Orthorhombic BaCaCuN from first principles

This crystal was built from SrCaAuN (Cmcm; itself a constructed crystal) by replacing Au by Cu, then replacing Sr by Ba.

We optimised the atoms and lattice with plane-wave r2SCAN, keeping the symmetry. For comparison we relaxed it with PBEsol, the machine-learned potential PET-OMat-S and the hybrid HSE06.

Computing times, on virtual CPUs of a shared AMD EPYC server
Method | k-points | One run
r2SCAN | 7×6×7 | 86 s on 1 CPU
PBEsol | 7×6×7 | 56 s on 1 CPU
r2SCAN+D3(BJ)-ATM | 7×6×7 | 49 s on 1 CPU
HSE06 | 4×3×4 | 30 s on 2 CPUs
CAM-B3LYP | 4×3×4 | 40 s on 2 CPUs
PET-OMat-S | n/a | under 1 s on 1 CPU
One run is the wall time to compute the 8-atom cell from scratch, at fixed geometry with those k-points, plus any analysis of its bands, orbitals and charges, which differs between methods. Semilocal runs correct the energies, forces and stresses of HSE06 and CAM-B3LYP for a coarse k-mesh, and a single run's time leaves them out.

Orthorhombic, Cmcm (No. 63), with a = 3.857 Å, b = 20.510 Å, c = 4.742 Å
N 4c (0, 0.3004, 1/4)
Ca 4c (0, 0.7261, 1/4)
Ba 4c (0, 0.1044, 3/4)
Cu 4c (0, 0.5218, 1/4)

Ca has 4 N at 2.43 to 2.46 Å.

Property | r2SCAN | PBEsol | PET-OMat-S | HSE06
Formation energy (eV/atom) | −0.474 | −0.418 | −0.403 | −0.382
Volume per atom (Å³) | 23.44 | 22.41 | 24.11 | 23.77
Bulk modulus (GPa) | 43 | 44 | 40 | n/a
Shear modulus (GPa) | 25 | 25 | 23 | n/a
Debye temperature from elasticity (K) | 271 | 272 | 262 | n/a

It has no band gap in r2SCAN.

At 0 K, PBEsol finds no imaginary vibration at the zone centre.